Relaxed structures: P-3m1 CaMg2Bi2(0001) on Pnma MoO3(100)

3 cells of CaMg2Bi2(0001) on 4 of MoO3(100), with [01-10] along [001]; the film is strained by +3.8% and −4.8% in the plane and +0.6% along its normal. The learned potential PET-MAD placed the film on the substrate, for up to three pairs of terminations. DFT then relaxed up to 6 Å on each side of the interface, with the rest of the substrate held and the rest of the film rigid, and the same atoms of each slab alone.

The strained slab of P-3m1 CaMg2Bi2(0001) alone (18 Bi, 9 Ca and 18 Mg atoms), relaxed in r2SCAN+rVV10:
45
Lattice="0 7.8029 0 -7.3737 -3.9015 0 0 0 34.56" pbc="T T F"
Mg -2.717 -0.094 6.943
Mg -5.175 3.808 6.944
Mg -0.259 3.808 6.945
Bi -5.173 -1.311 7.579
Bi -2.715 2.589 7.579
Bi -0.258 6.491 7.58
Ca -5.168 1.257 9.571
Ca -0.253 1.256 9.574
Ca -2.712 5.159 9.572
Bi -2.709 -0.011 11.446
Bi -5.168 3.89 11.447
Bi -0.252 3.89 11.446
Mg -5.165 -1.231 12.457
Mg -2.707 2.67 12.457
Mg -0.249 6.572 12.457
Mg -2.707 -0.057 14.412
Mg -5.165 3.844 14.412
Mg -0.249 3.844 14.412
Bi -5.165 -1.289 15.419
Bi -2.707 2.612 15.419
Bi -0.249 6.514 15.419
Ca -5.165 1.307 17.282
Ca -0.249 1.307 17.282
Ca -2.707 5.208 17.282
Bi -2.708 0.002 19.144
Bi -5.166 3.903 19.144
Bi -0.25 3.903 19.144
Mg -5.165 -1.231 20.151
Mg -2.707 2.67 20.151
Mg -0.249 6.572 20.151
Mg -2.707 -0.057 22.106
Mg -5.165 3.844 22.106
Mg -0.249 3.844 22.106
Bi -5.165 -1.289 23.113
Bi -2.707 2.612 23.113
Bi -0.249 6.514 23.113
Ca -5.159 1.338 24.986
Ca -0.243 1.338 24.986
Ca -2.701 5.239 24.986
Bi -2.708 0.024 26.974
Bi -5.165 3.925 26.974
Bi -0.25 3.925 26.974
Mg -5.167 -1.195 27.617
Mg -2.709 2.706 27.617
Mg -0.251 6.608 27.617
